Relaxed surfaces of LaHf4N6 (Cmcm)

Miller indices refer to the conventional cell with roughly a = 3.2 Å, b = 10.7 Å, c = 16.5 Å. A slab's termination, or an adsorbate's site, needn't be the most stable one. Unless it was free, the lattice is the bulk crystal's, which may come from another functional.

A (130) slab with H added as an adsorbate (HHf32La8N48), relaxed in r2SCAN with the first 44 atoms held:
89
Lattice="7.1931 0 0 0 16.536 0 0 0 25.4114" pbc="T T F"
La 1.196 4.134 6.555
N 3.576 4.134 6.629
N 6.323 2.518 7.02
N 6.323 5.75 7.02
Hf 4.218 2.275 7.265
Hf 4.218 5.993 7.265
N 2.133 1.365 7.55
N 2.133 6.903 7.55
Hf 7.109 0.818 7.811
Hf 7.109 7.45 7.811
N 5.024 0.011 7.981
N 5.024 8.257 7.981
Hf 2.864 8.869 8.271
Hf 2.864 15.935 8.271
N 0.694 9.496 8.367
N 0.694 15.308 8.367
Hf 5.785 10.394 8.668
Hf 5.785 14.41 8.668
N 3.669 10.725 8.777
La 1.825 12.402 8.844
N 6.479 12.402 8.831
N 3.669 14.079 8.777
N 1.453 4.134 8.944
La 6.22 4.134 9.004
N 4.184 2.584 9.332
N 4.184 5.684 9.332
Hf 2.022 2.284 9.562
Hf 2.022 5.984 9.562
N 7.152 1.408 9.848
N 7.152 6.86 9.848
Hf 4.986 0.831 10.068
Hf 4.986 7.437 10.068
N 2.86 0.025 10.264
N 2.86 8.243 10.264
Hf 0.743 9.07 10.531
Hf 0.743 15.734 10.531
N 5.793 9.688 10.646
N 5.793 15.116 10.646
Hf 3.681 10.529 10.97
Hf 3.681 14.275 10.97
N 1.548 10.853 11.137
N 1.548 13.951 11.137
La 4.033 4.134 11.527
N 6.49 4.134 11.474
N 4.292 12.4 11.435
La 6.753 12.392 11.389
N 2.041 2.577 11.769
N 2.039 5.683 11.769
Hf 7.104 2.276 11.95
Hf 7.122 6.017 11.973
N 4.989 1.415 12.265
N 4.986 6.852 12.263
Hf 2.838 0.798 12.381
Hf 2.794 7.482 12.407
N 0.716 8.284 12.619
N 0.724 16.506 12.647
Hf 5.802 15.695 12.847
Hf 5.842 9.049 12.858
N 3.629 9.648 13.07
N 3.628 15.123 13.064
Hf 1.543 10.507 13.361
Hf 1.569 14.228 13.353
N 6.594 10.826 13.586
N 6.598 13.94 13.573
La 4.557 12.378 13.908
N 2.132 12.377 13.96
N 7.115 2.45 14.134
La 1.759 4.141 14.142
N 4.296 4.123 14.07
N 7.111 5.8 14.092
Hf 4.988 2.119 14.244
Hf 4.986 6.139 14.246
N 2.899 1.221 14.546
N 2.925 7.026 14.528
Hf 0.725 0.59 14.639
Hf 0.721 7.558 14.904
N 5.754 8.259 14.916
N 5.757 16.515 14.919
Hf 3.658 9.063 15.108
Hf 3.672 15.705 15.103
N 1.465 9.628 15.346
N 1.455 15.158 15.353
Hf 6.564 14.237 15.646
Hf 6.559 10.523 15.657
N 4.459 10.767 15.884
N 4.463 14.002 15.881
N 0.011 12.382 16.279
La 2.391 12.361 16.357
H 0.803 6.852 16.684

A (130) slab with H added as an adsorbate (HHf32La8N48), relaxed in r2SCAN with the first 44 atoms held:
89
Lattice="7.1931 0 0 0 16.536 0 0 0 25.4114" pbc="T T F"
La 1.196 4.134 6.555
N 3.576 4.134 6.629
N 6.323 2.518 7.02
N 6.323 5.75 7.02
Hf 4.218 2.275 7.265
Hf 4.218 5.993 7.265
N 2.133 1.365 7.55
N 2.133 6.903 7.55
Hf 7.109 0.818 7.811
Hf 7.109 7.45 7.811
N 5.024 0.011 7.981
N 5.024 8.257 7.981
Hf 2.864 8.869 8.271
Hf 2.864 15.935 8.271
N 0.694 9.496 8.367
N 0.694 15.308 8.367
Hf 5.785 10.394 8.668
Hf 5.785 14.41 8.668
N 3.669 10.725 8.777
La 1.825 12.402 8.844
N 6.479 12.402 8.831
N 3.669 14.079 8.777
N 1.453 4.134 8.944
La 6.22 4.134 9.004
N 4.184 2.584 9.332
N 4.184 5.684 9.332
Hf 2.022 2.284 9.562
Hf 2.022 5.984 9.562
N 7.152 1.408 9.848
N 7.152 6.86 9.848
Hf 4.986 0.831 10.068
Hf 4.986 7.437 10.068
N 2.86 0.025 10.264
N 2.86 8.243 10.264
Hf 0.743 9.07 10.531
Hf 0.743 15.734 10.531
N 5.793 9.688 10.646
N 5.793 15.116 10.646
Hf 3.681 10.529 10.97
Hf 3.681 14.275 10.97
N 1.548 10.853 11.137
N 1.548 13.951 11.137
La 4.033 4.134 11.527
N 6.49 4.134 11.474
N 4.286 12.401 11.442
La 6.742 12.403 11.378
N 2.04 2.584 11.769
N 2.036 5.685 11.761
Hf 7.103 2.268 11.946
Hf 7.105 6.003 11.955
N 4.978 6.822 12.24
N 4.988 1.421 12.261
Hf 2.84 0.801 12.379
Hf 2.829 7.477 12.378
N 0.716 8.278 12.64
N 0.723 16.52 12.643
Hf 5.802 15.704 12.848
Hf 5.823 9.119 12.867
N 3.633 9.655 13.058
N 3.627 15.141 13.062
Hf 1.505 10.579 13.383
Hf 1.574 14.241 13.36
N 6.608 10.847 13.533
N 6.605 13.96 13.581
La 4.594 12.375 13.933
N 2.156 12.412 13.991
N 7.114 2.462 14.128
La 1.771 4.14 14.085
N 4.297 4.13 14.071
N 7.118 5.811 14.119
Hf 4.989 2.127 14.242
Hf 4.984 6.159 14.235
N 2.896 1.235 14.542
N 2.896 7.026 14.537
Hf 0.727 0.607 14.636
Hf 0.715 7.676 14.649
N 5.753 -0.001 14.919
N 5.732 8.245 14.872
Hf 3.647 9.077 15.094
Hf 3.672 15.719 15.104
N 1.515 9.629 15.285
N 1.456 15.183 15.356
Hf 6.567 14.265 15.656
Hf 6.513 10.521 15.889
N 4.437 10.792 15.875
N 4.464 14.025 15.889
N 0.002 12.419 16.285
La 2.388 12.377 16.385
H 6.822 9.547 17.494
